Relaxed structures: amorphous Si57La37Zn6 oxide

A learned potential made each cell by melting and quenching, and DFT then relaxed it at 0 K.

A cell of the glass, with its volume free (La14O65Si21Zn2), relaxed in r2SCAN+rVV10:
102
Lattice="11.3403 0 0 0 11.3403 0 0 0 11.3403" pbc="T T T"
O 0.1 2.438 0.345
Si 3.786 8.604 0.275
O 6.556 11.199 0.261
La 1.51 6.666 0.681
O 6.67 4.614 1.017
La 2.465 1.539 1.127
O 3.977 7.31 1.213
O 3.736 9.914 1.319
Zn 5.668 10.615 1.85
La 10.355 4.055 1.86
O 10.745 6.617 1.926
O 1.252 8.782 2.021
La 8.916 8.778 1.953
O 9.337 1.773 2.067
O 6.685 9.071 2.208
O 1.459 4.471 2.317
O 6.116 2.582 2.435
Si 2.495 9.664 2.465
Si 6.513 4.138 2.561
La 5.479 7.452 3.082
O 2.121 11.079 3.128
O 7.845 6.844 3.185
O 9.716 10.756 3.211
O 4.962 0.375 3.295
O 8.028 4.222 3.275
Si 9.081 0.883 3.384
O 5.545 5.05 3.463
Si 10.896 6.858 3.52
O 2.814 2.519 3.569
O 3.341 8.76 3.577
Si 6.05 1.519 3.659
Si 1.82 3.764 3.717
O 7.5 0.791 3.805
O 10.202 8.229 3.931
Si 8.404 5.631 4.056
O 10.037 5.574 4.134
O 1.058 6.804 4.114
O 0.331 3.22 4.26
La 0.191 9.979 4.722
O 9.704 1.583 4.753
O 2.412 4.732 4.926
O 5.662 2.279 5.025
La 3.297 0.788 5.128
Si 3.531 8.662 5.221
Si 11.162 2.069 5.31
O 5.148 8.709 5.279
O 0.882 0.874 5.393
Si 1.797 6.184 5.444
O 7.837 5.539 5.57
O 3.164 7.092 5.563
O 2.591 9.807 5.827
La 5.051 4.73 5.992
O 8.188 8.112 6.377
Zn 6.236 9.696 6.49
O 0.81 6.189 6.673
O 10.466 9.611 6.707
O 7.949 10.652 6.686
O 5.167 0.093 6.768
O 10.86 2.64 6.79
Si 7.788 6.591 6.856
La 7.249 1.654 6.954
Si 8.932 9.425 7.124
O 6.248 6.409 7.297
O 5.809 3.297 7.489
O 3.481 5.173 7.691
O 3.397 1.631 7.962
O 8.732 6.233 8.106
Si 4.448 0.464 8.181
Si 10.586 2.148 8.323
O 3.518 7.902 8.319
O 5.958 8.983 8.266
O 8.984 2.09 8.595
La 11.032 5.963 8.658
O 8.79 9.199 8.745
Si 3.272 6.341 8.824
O 3.721 10.461 8.833
Si 4.523 9.026 8.923
O 11.149 0.797 8.984
O 11.323 3.408 9.133
O 5.743 0.871 9.165
La 4.392 3.547 9.377
O 1.826 6.222 9.517
La 1.092 10.194 9.613
La 6.685 6.873 9.681
O 6.783 4.574 9.827
O 10.946 8.104 9.846
O 4.436 5.979 9.906
Si 9.499 8.793 10.159
O 4.966 8.783 10.511
O 2.3 3.349 10.643
Si 0.711 3.529 10.62
Si 5.908 1.084 10.831
O 2.412 8.559 10.812
O 7.072 2.24 10.927
La 9.46 1.137 11.045
O 8.504 7.817 11.001
Si 7.423 3.847 11.079
O 0.135 4.968 11.12
O 9.771 10.124 11.083
O 4.5 1.71 11.262
O 8.993 3.786 11.337
O 1.522 11.326 11.334

A cell of the glass, with its volume free (La14O65Si21Zn2), relaxed in r2SCAN+rVV10:
102
Lattice="11.4332 0 0 0 11.4332 0 0 0 11.4332" pbc="T T T"
O 8.144 2.178 0.083
La 4.241 3.276 0.138
La 3.588 8.377 0.311
O 0.709 11.121 0.295
O 5.671 1.111 0.529
O 1.84 4.039 0.483
Si 4.335 0.146 0.866
O 10.504 9.33 0.947
Si 1.464 5.538 1.042
Si 10.015 5.533 0.996
O 9.299 6.964 1.093
O 3.202 1.284 1.156
O 8.818 4.508 1.304
Si 8.721 2.849 1.432
O 7.77 9.029 1.376
Si 0.51 10.005 1.468
Si 9.237 8.52 1.641
O 1.7 8.947 1.664
La 0.981 2 1.78
O 10.18 2.334 1.771
O 11.41 5.421 1.778
La 6.338 5.932 1.862
O 4.591 10.471 1.981
O 4.359 4.5 2.135
O 4.827 7.663 2.053
O 2.343 6.083 2.305
O 7.452 2.769 2.453
O 0.329 10.851 2.836
Si 3.201 4.926 3.173
O 9.668 8.453 3.206
La 6.324 9.567 3.224
O 2.163 3.72 3.471
O 7.931 11.328 3.472
O 7.367 7.179 3.769
Si 7.29 3.426 3.92
La 2.743 8.156 3.855
O 6.237 4.61 4.015
O 0.939 1.44 4.117
O 8.751 4.093 4.255
Si 0.997 11.275 4.282
Si 8.79 7.731 4.354
O 3.618 5.821 4.459
O 2.448 10.615 4.523
Si 7.443 0.531 4.824
O 7.009 2.18 4.915
O 9.735 6.496 4.934
O 4.654 8.647 5.091
O 0.833 8.111 5.16
O 5.98 11.306 5.161
La 1.123 3.27 5.536
Si 9.079 5.104 5.466
O 8.365 8.75 5.523
O 0.016 10.672 5.466
La 5.616 6.318 5.595
O 8.385 0.556 6.164
Si 0.493 9.247 6.204
O 10.223 4.2 6.276
La 4.16 10.717 6.334
O 7.895 5.581 6.444
Zn 9.8 10.977 6.839
O 1.266 1.461 6.883
O 2.576 4.148 7.097
O 1.886 9.55 7.079
O 5.322 4.306 7.217
O 4.287 1.952 7.301
O 10.718 9.154 7.293
La 6.699 1.939 7.434
La 8.672 7.787 7.543
Si 3.952 3.495 7.683
O 6.135 7.344 7.786
Si 9.981 3.962 7.91
O 6.088 11.133 7.984
Si 0.532 1.528 8.306
O 8.533 3.449 8.292
O 1.997 7.115 8.293
O 3.974 8.925 8.33
O 10.745 0.438 8.38
O 11.301 3.104 8.36
O 10.41 5.496 8.399
Si 2.322 8.664 8.401
O 8.468 9.917 8.563
Si 5.267 8.073 8.943
Si 7.012 10.43 9.092
O 3.786 3.933 9.295
La 6.414 5.026 9.278
La 1.669 5.136 9.267
O 1.481 1.469 9.606
O 8.263 6.326 9.639
O 10.389 7.761 9.665
O 6.213 9.153 9.72
O 1.686 9.439 9.681
O 6.186 2.408 9.762
Si 9.85 6.273 9.761
La 10.679 10.006 9.859
O 4.741 7.012 10.027
O 7.423 0.061 10.256
Zn 2.186 11.326 10.343
Si 6.862 1.447 10.871
O 10.489 5.292 10.879
O 3.884 10.748 10.964
O 1.757 6.53 11.24
O 6.005 4.712 11.43

A cell of the glass, with its volume free (La14O65Si21Zn2), relaxed in r2SCAN+rVV10:
102
Lattice="11.2794 0 0 0 11.2794 0 0 0 11.2794" pbc="T T T"
Si 10.669 8.511 0.045
O 9.008 8.715 0.107
O 4.584 9.224 0.193
O 7.457 11.062 0.266
O 3.181 1.812 0.591
O 8.401 2.113 0.756
Si 7.45 3.388 1.147
La 1.46 6.18 1.079
O 3.551 4.512 1.257
O 8.597 4.523 1.432
O 0.07 8.602 1.503
O 11.115 1.268 1.588
Si 8.19 8.631 1.559
Si 3.115 3.024 1.708
O 8.423 7.005 1.713
O 6.581 8.779 1.66
Si 5.042 9.323 1.76
O 1.459 3.275 1.976
O 6.616 2.916 2.424
O 4.991 10.793 2.41
O 8.794 9.733 2.536
Si 8.816 5.662 2.559
La 7.251 0.493 2.691
O 4.077 8.373 2.658
Si 0.583 2.091 2.758
O 3.812 2.515 3.048
La 11.018 10.391 2.962
O 10.289 5.701 3.121
O 1.926 6.949 3.115
O 1.448 0.954 3.498
O 7.547 5.384 3.577
O 9.233 0.881 3.717
Si 2.823 8.141 3.683
O 10.841 2.797 3.815
O 2.028 9.51 4.123
La 3.563 0.442 4.25
O 7.748 7.864 4.279
La 5.377 3.706 4.482
O 5.906 1.152 4.698
Si 10.04 1.719 4.839
Si 7.48 6.369 4.901
O 9.971 9.261 4.972
O 7.465 10.458 4.978
O 3.532 7.575 5.077
Si 8.386 9.106 5.126
La 10.953 5.083 5.335
O 3.129 4.932 5.404
O 6.024 6.208 5.53
O 10.821 0.561 5.697
Si 6.263 0.012 5.825
O 1.041 3.347 5.76
O 8.683 5.811 5.825
O 3.608 2.392 5.889
O 9.252 2.667 5.892
O 4.983 10.273 5.933
Si 2.812 6.428 6.025
Si 2.533 3.54 6.207
O 1.229 6.781 6.154
La 0.561 9.62 6.394
O 6.289 3.493 6.481
Zn 8.068 4.106 6.523
O 7.943 8.611 6.636
La 5.296 8.021 6.86
O 6.725 0.528 7.276
O 3.481 6.687 7.462
O 2.483 4.121 7.74
O 10.698 5.271 7.843
O 10.382 8.34 7.774
La 9.494 0.833 7.873
Si 8.807 8.566 8.074
O 0.386 11.16 8.251
O 1.831 9.099 8.425
O 8.276 4.212 8.475
O 10.564 2.727 8.608
La 6.026 2.808 8.589
La 1.086 6.787 8.725
O 8.485 10.035 8.69
Si 9.907 4.2 8.752
O 7.969 7.441 8.865
O 4.918 8.537 9.1
Si 2.673 3.848 9.311
Si 1.154 10.257 9.353
O 2.252 2.262 9.546
O 7.592 1.399 9.561
La 6.275 10.487 9.555
O 4.618 0.949 9.728
O 4.236 4.018 9.653
O 1.619 4.702 10.186
O 2.194 11.119 10.304
O 9.894 0.715 10.414
Si 3.162 1.149 10.364
O 9.977 4.471 10.368
O 0.084 9.593 10.365
Si 4.421 7.847 10.508
La 8.146 6.043 10.557
O 2.92 7.245 10.698
O 10.964 7.015 10.756
Si 8.391 0.937 10.896
La 0.011 2.501 10.862
O 5.558 6.726 10.907
O 6.646 3.984 11.146
Zn 4.885 4.961 11.245

A cell of the glass, with its volume free (La12O63Si21Zn3), relaxed in r2SCAN+rVV10:
99
Lattice="11.1179 0 0 0 11.1179 0 0 0 11.1179" pbc="T T T"
Si 3.999 8.855 0.015
La 4.957 5.183 0.268
La 0.468 10.075 0.321
O 11.038 3.23 0.512
O 3.931 7.403 0.729
O 6.764 3.118 0.904
La 8.966 4.34 0.901
O 4.734 9.922 1.012
O 7.464 8.232 1.084
O 4.463 1.419 1.156
O 8.155 0.447 1.308
O 10.553 6.352 1.421
O 7.042 5.74 1.532
Si 4.215 0.037 1.947
La 1.664 4.026 2.125
Si 7.008 7.178 2.239
O 0.524 8.687 2.189
O 2.615 11.033 2.288
O 0.133 0.419 2.458
O 4.02 4.867 2.475
Si 0.353 7.17 2.582
Zn 3.508 7.311 2.647
O 1.743 6.345 2.699
Zn 9.417 0.643 2.783
O 5.593 7.629 2.841
La 6.536 1.915 2.938
O 8.86 2.708 2.887
O 5.108 0.014 3.306
Si 1.452 0.338 3.351
O 11.038 4.071 3.447
O 7.993 7.368 3.565
O 1.711 1.869 3.952
Si 9.638 3.602 4.019
Si 4.311 4.594 4.049
O 10.589 7.013 3.987
O 3.395 8.587 4.108
O 8.751 4.977 4.237
O 8.549 10.825 4.204
O 5.38 3.454 4.334
Si 9.076 6.554 4.492
La 5.832 9.207 4.495
O 1.515 10.476 4.641
O 2.872 4.005 4.669
O 4.697 5.952 4.844
Si 2.473 9.271 5.221
O 7.106 1.812 5.304
Si 2.265 2.631 5.305
O 9.677 2.679 5.342
Si 8.782 10.499 5.766
O 3.45 1.629 5.854
Zn 10.814 8.08 5.915
O 9.118 6.999 6.036
O 3.65 10.074 6.129
Si 8.403 2.147 6.2
O 1.594 8.341 6.213
O 7.428 9.742 6.246
O 10.172 9.829 6.229
O 1.176 2.967 6.446
Si 5.042 6.344 6.411
O 5.485 7.886 6.508
O 8.921 0.716 6.805
La 5.599 2.968 6.825
Si 3.572 0.378 6.942
O 6.133 5.323 7.025
O 10.332 4.657 7.182
O 3.616 6.132 7.167
O 7.902 3.138 7.354
Si 0.547 3.969 7.634
O 4.962 0.58 7.764
O 3.574 3.486 7.946
O 2.362 0.416 7.973
La 11.074 0.285 8.146
O 1.555 5.146 8.144
La 8.433 5.434 8.104
La 6.301 9.368 8.245
Si 3.183 4.996 8.295
La 2.158 8.043 8.758
O 0.371 2.938 8.924
O 0.469 9.488 8.964
O 7.501 7.542 9.478
O 3.666 5.704 9.644
O 4.634 8.709 9.633
O 5.371 3.136 9.799
La 3.644 1.467 9.961
O 7.887 3.943 9.955
O 7.236 1.282 10.065
O 9.778 5.754 10.162
O 9.784 0.358 10.254
O 7.695 9.934 10.289
O 1.279 1.109 10.447
Si 6.821 2.819 10.416
Si 0.911 2.696 10.481
O 0.97 7.226 10.534
Si 8.078 8.389 10.719
O 2.599 9.57 10.742
Si 8.292 0.279 10.832
O 2.371 3.368 10.863
Si 10.605 6.878 10.929
O 9.705 8.287 10.909

A cell of the glass, with its volume free (La14O65Si21Zn2), relaxed in r2SCAN+rVV10:
102
Lattice="11.2824 0 0 0 11.2824 0 0 0 11.2824" pbc="T T T"
O 0.686 0.23 0.199
Si 7.291 1.899 0.162
O 6.58 3.335 0.181
Si 0.949 3.749 0.247
Zn 9.217 4.006 0.203
O 8.873 2.108 0.409
O 10.197 8.268 0.576
O 10.961 4.644 0.779
Si 8.583 8.242 0.813
Si 4.343 8.694 1.002
La 9.87 11.142 1.098
La 3.017 0.928 1.242
O 4.197 3.124 1.171
O 6.669 0.875 1.263
O 4.26 10.241 1.344
O 1.378 2.709 1.424
O 5.648 7.864 1.517
O 8.201 9.601 1.615
O 3.007 7.963 1.678
O 8.093 7.02 1.854
Si 6.579 7.032 2.577
Si 6.239 1.003 2.816
O 6.105 5.531 2.879
O 4.659 1.31 3.019
O 10.651 9.824 3.039
O 2.374 4.652 3.058
O 9.146 0.871 3.197
Si 2.758 8.286 3.272
O 6.984 2.377 3.411
La 4.584 3.812 3.429
O 2.06 9.753 3.414
La 0.665 2.906 3.71
O 9.455 3.526 3.664
O 6.462 11.004 3.74
O 0.888 0.612 3.765
O 1.745 7.15 3.807
Si 8.57 2.188 3.898
Si 0.59 10.328 3.921
O 6.91 7.702 4.035
La 8.408 9.72 4.076
O 4.076 8.442 4.166
Si 2.221 5.664 4.293
La 8.773 5.742 4.451
O 2.991 2.432 4.771
La 4.295 10.853 4.763
O 0.923 5.073 5.095
O 3.583 5.632 5.153
O 9.648 7.819 5.168
O 8.501 1.94 5.525
O 0.365 9.642 5.469
O 6.994 5.29 5.764
La 5.209 7.151 5.962
Si 2.414 1.989 6.22
O 0.801 2.235 6.155
Si 10.742 8.37 6.193
O 5.336 9.613 6.349
O 7.973 10.029 6.294
O 10.047 4.992 6.384
O 2.77 0.377 6.513
O 5.997 1.258 6.573
Si 0.278 5.536 6.566
O 0.514 7.164 6.556
Si 7.477 1.799 6.782
Si 6.747 9.534 7.176
Si 6.997 4.819 7.317
O 3.166 2.693 7.472
O 7.487 3.289 7.473
O 10.404 9.062 7.621
O 6.776 7.998 7.685
La 10.57 2.782 7.836
O 1.016 4.795 7.773
La 1.293 10.175 7.841
O 8.466 1.041 7.896
O 5.532 5.19 7.862
O 8.023 5.727 8.216
O 3.909 7.202 8.412
La 4.509 0.921 8.519
O 6.669 10.483 8.546
O 3.523 9.888 8.592
La 3.255 4.698 8.733
O 0.33 0.702 8.782
Si 7.909 0.102 9.131
Si 3.367 8.444 9.3
Zn 9.35 8.67 9.27
O 9.814 4.135 9.426
Si 9.117 5.582 9.427
O 10.181 6.806 9.404
O 1.775 8.322 9.641
O 4.552 2.872 9.823
La 6.206 6.811 9.803
O 9.078 10.627 9.904
O 6.999 1.139 10.03
O 2.667 0.923 10.107
Si 1.058 1.109 10.176
O 0.6 2.689 10.273
O 7.894 8.23 10.616
O 4.306 8.374 10.676
O 1.918 4.86 10.847
O 4.813 5.241 10.785
O 8.201 5.531 10.772
La 0.594 6.901 11.125
Si 4.99 3.686 11.159

A cell of the glass, with its volume free (La14O65Si21Zn2), relaxed in r2SCAN+rVV10:
102
Lattice="11.4267 0 0 0 11.4267 0 0 0 11.4267" pbc="T T T"
O 5.496 5.794 0.019
O 3.836 7.925 0.147
O 8.664 0.787 0.536
O 7.043 3.613 0.46
O 3.521 10.755 0.458
O 4.086 1.842 0.704
O 10.281 3.318 0.943
La 1.388 2.862 1.299
O 0.684 7.166 1.265
La 4.942 4.005 1.354
La 2.302 8.912 1.433
O 6.769 10.599 1.441
Si 8.249 11.095 1.64
O 9.4 9.963 1.788
La 4.953 0.154 2.348
La 8.078 2.874 2.329
O 7.989 7.86 2.294
O 1.821 0.917 2.449
La 10.328 5.719 2.431
O 7.78 5.31 2.511
O 1.118 4.806 2.745
O 5.526 6.687 2.755
O 5.77 2.338 3.014
Si 7.131 6.671 3.017
O 2.955 6.775 2.971
Si 9.107 8.861 2.95
O 8.336 0.515 3.094
O 4.262 9.089 3.097
O 10.404 8.024 3.326
Si 4.333 7.522 3.51
O 3.513 4.186 3.59
Si 2.357 5.326 3.659
O 1.513 9.921 3.68
Si 1.874 0.072 3.822
O 9.641 3.683 3.849
O 8.558 9.667 4.27
O 3.419 0.263 4.41
Si 7.947 11.169 4.535
O 7.294 7 4.579
O 6.342 11.156 4.648
O 0.8 0.848 4.857
O 10.649 5.826 4.858
O 4.414 7.486 5.128
La 0.438 7.912 5.134
La 4.607 2.53 5.232
Si 10.366 4.262 5.164
O 1.986 5.914 5.151
O 0.39 3.484 5.25
La 4.586 9.888 5.645
O 8.772 0.46 5.75
Si 0.952 2.129 5.887
O 6.811 3.371 6.041
Zn 10.586 0.043 6.128
Si 7.337 7.369 6.126
O 8.899 7.713 6.421
O 0.324 10.037 6.437
O 2.419 2.404 6.454
O 9.703 4.022 6.638
O 6.494 8.661 6.631
O 4.679 4.507 6.805
O 6.761 6.084 6.926
La 3.337 6.32 6.994
O 2.423 8.679 6.962
O 4.903 0.925 7.052
Si 6.282 4.523 7.079
O 11.397 1.647 7.15
O 11.275 7.212 7.397
Si 1.546 9.932 7.513
La 8.279 2.302 7.632
O 2.566 11.24 7.617
Si 9.748 7.649 7.789
Si 4.151 0.09 8.182
O 4.741 10.041 8.26
La 11.002 5.036 8.367
O 6.821 4.058 8.533
Zn 6.123 8.82 8.506
O 9.761 9.133 8.451
O 2.113 4.581 8.556
La 1.675 2.111 8.844
O 9.192 6.518 8.779
O 0.821 10.01 8.985
O 8.212 0.665 9.252
O 3.912 0.879 9.597
O 3.697 6.285 9.564
Si 10.824 9.522 9.615
O 9.33 3.771 9.673
O 6.042 7.558 9.811
Si 2.45 5.271 10.021
O 1.121 6.229 10.216
O 10.471 1.586 10.299
O 0.42 3.628 10.281
Si 9.249 0.524 10.44
La 7.637 5.371 10.442
O 10.07 10.574 10.535
O 11.193 8.332 10.593
Si 4.763 7.004 10.673
Si 10.371 3.154 10.758
O 1.82 1.244 10.971
Si 3.35 0.752 11.179
O 2.848 4.351 11.278
Si 0.033 6.894 11.257
O 10.125 6.004 11.412
